Relaxed crystal structures

CsPrHgSe3 (Cmcm), relaxed in PBE:
{"group": "Cmcm", "cell": {"a": 4.43, "b": 16.373, "c": 11.471}, "sites": [["Cs", "4c", 0, 0.2552, 0.25], ["Pr", "4a", 0, 0, 0], ["Hg", "4c", 0, 0.5414, 0.25], ["Se", "4c", 0, 0.9371, 0.25], ["Se", "8f", 0, 0.3787, 0.5503]]}

Cs2Hg3Se4 (Ibam), relaxed in PBE:
{"group": "Ibam", "cell": {"a": 6.706, "b": 12.379, "c": 15.073}, "sites": [["Cs", "8j", 0.232, 0.3804, 0], ["Hg", "4a", 0, 0, 0.25], ["Hg", "8g", 0, 0.3369, 0.25], ["Se", "16k", 0.2206, 0.1325, 0.1417]]}

Cs2Cd3Se4 (Ibam), relaxed in PBE:
{"group": "Ibam", "cell": {"a": 6.559, "b": 12.554, "c": 14.986}, "sites": [["Cs", "8j", 0.2351, 0.3787, 0], ["Cd", "4a", 0, 0, 0.25], ["Cd", "8g", 0, 0.2786, 0.25], ["Se", "16k", 0.2179, 0.134, 0.1453]]}

Cs2ZrSe3 (Cmcm), relaxed in PBE:
{"group": "Cmcm", "cell": {"a": 13.45, "b": 9.61, "c": 7.206}, "sites": [["Cs", "8g", 0.1562, 0.1624, 0.25], ["Zr", "4c", 0, 0.5818, 0.25], ["Se", "4c", 0, 0.8414, 0.25], ["Se", "8e", 0.3651, 0, 0]]}

Cs2HfSe3 (Cmcm), relaxed in PBE:
{"group": "Cmcm", "cell": {"a": 13.432, "b": 9.594, "c": 7.175}, "sites": [["Cs", "8g", 0.1556, 0.1616, 0.25], ["Hf", "4c", 0, 0.5804, 0.25], ["Se", "4c", 0, 0.8392, 0.25], ["Se", "8e", 0.3659, 0, 0]]}

CsYSe2 (P63/mmc), relaxed in PBE:
{"group": "P6_3/mmc", "cell": {"a": 4.264, "c": 16.715}, "sites": [["Cs", "2c", "1/3", "2/3", 0.25], ["Y", "2a", 0, 0, 0], ["Se", "4f", "1/3", "2/3", 0.5929]]}

Cs3NbSe4 (I-43m), relaxed in PBE:
{"group": "I-43m", "cell": {"a": 8.819}, "sites": [["Cs", "6b", 0, 0.5, 0.5], ["Nb", "2a", 0, 0, 0], ["Se", "8c", 0.1588, 0.1588, 0.1588]]}

Cs4ZrSe4 (P-421c), relaxed in PBE:
{"group": "P-42_1c", "cell": {"a": 9.706, "c": 8.63}, "sites": [["Zr", "2a", 0, 0, 0], ["Se", "8e", 0.0755, 0.2071, 0.1621], ["Cs", "8e", 0.2041, 0.5829, 0.0401]]}

Cs2TiSe3 (Cmcm), relaxed in PBE:
{"group": "Cmcm", "cell": {"a": 13.23, "b": 9.522, "c": 6.895}, "sites": [["Cs", "8g", 0.1549, 0.1636, 0.25], ["Ti", "4c", 0, 0.5793, 0.25], ["Se", "4c", 0, 0.8281, 0.25], ["Se", "8e", 0.3702, 0, 0]]}
